Relaxed structures from a DFT study of one Rh atom on free-standing monolayer 1H-MoS2 with two S vacancies, one in each face and as close as they can be, at 2% biaxial tension

They can include metastable forms and reference structures, such as a clean host or a free molecule. Learned potentials proposed many of the starting structures, and made any amorphous part.

A slab (Mo27RhS52, net moment 3 μB), relaxed in r2SCAN+rVV10:
80
Lattice="14.5613 8.407 0 -14.5613 8.407 0 0 0 17" pbc="T T F"
S -1.583 2.737 6.827
S 1.581 2.737 6.828
S -4.847 2.798 6.827
S 4.844 2.797 6.828
S -9.732 5.618 6.836
S -6.476 5.606 6.829
S -3.23 5.589 6.828
S -0.001 5.578 6.836
S 3.227 5.588 6.828
S 6.474 5.605 6.828
S 9.729 5.617 6.836
S -11.401 8.408 6.827
S -8.108 8.408 6.828
S -4.855 8.407 6.829
S -1.619 8.403 6.829
S 1.616 8.403 6.828
S 4.852 8.406 6.828
S 8.106 8.408 6.827
S 11.399 8.408 6.827
S -6.47 11.211 6.829
S -3.227 11.223 6.828
S -0.001 11.218 6.827
S 3.224 11.223 6.827
S 6.467 11.212 6.828
S -1.581 14.075 6.827
S 1.578 14.075 6.827
Mo -1.566 0.903 8.373
Mo 1.564 0.903 8.373
Mo -6.471 3.735 8.362
Mo -3.225 3.715 8.363
Mo -0.001 3.695 8.377
Mo 3.223 3.715 8.363
Mo 6.469 3.735 8.363
Mo -8.101 6.542 8.364
Mo -4.851 6.532 8.363
Mo -1.618 6.528 8.364
Mo 1.615 6.528 8.364
Mo 4.849 6.533 8.362
Mo 8.098 6.543 8.363
Mo -11.363 6.559 8.377
Mo 11.36 6.559 8.377
Mo -9.733 9.341 8.363
Mo -6.48 9.34 8.363
Mo -3.234 9.347 8.363
Mo -0.001 9.343 8.363
Mo 3.231 9.347 8.362
Mo 6.477 9.341 8.362
Mo 9.731 9.341 8.362
Mo -4.847 12.15 8.364
Mo 4.844 12.15 8.363
Mo -1.607 12.164 8.363
Mo 1.604 12.164 8.362
Mo -0.001 15.007 8.373
S -1.595 2.728 9.909
S 1.592 2.728 9.91
S -4.849 2.798 9.895
S 4.846 2.798 9.896
S -9.723 5.612 9.899
S -6.475 5.605 9.898
S -3.232 5.588 9.898
S -0.001 5.588 9.899
S 3.23 5.588 9.898
S 6.473 5.606 9.897
S 9.72 5.613 9.899
S -11.403 8.422 9.91
S -8.108 8.41 9.899
S -4.855 8.407 9.896
S -1.619 8.404 9.898
S 1.617 8.404 9.897
S 4.853 8.407 9.895
S 8.105 8.41 9.897
S 11.4 8.422 9.909
S -6.471 11.211 9.898
S -3.226 11.222 9.898
S -0.001 11.217 9.895
S 3.223 11.222 9.897
S 6.468 11.21 9.897
S -1.568 14.07 9.909
S 1.565 14.07 9.909
Rh -0.001 0 10.173
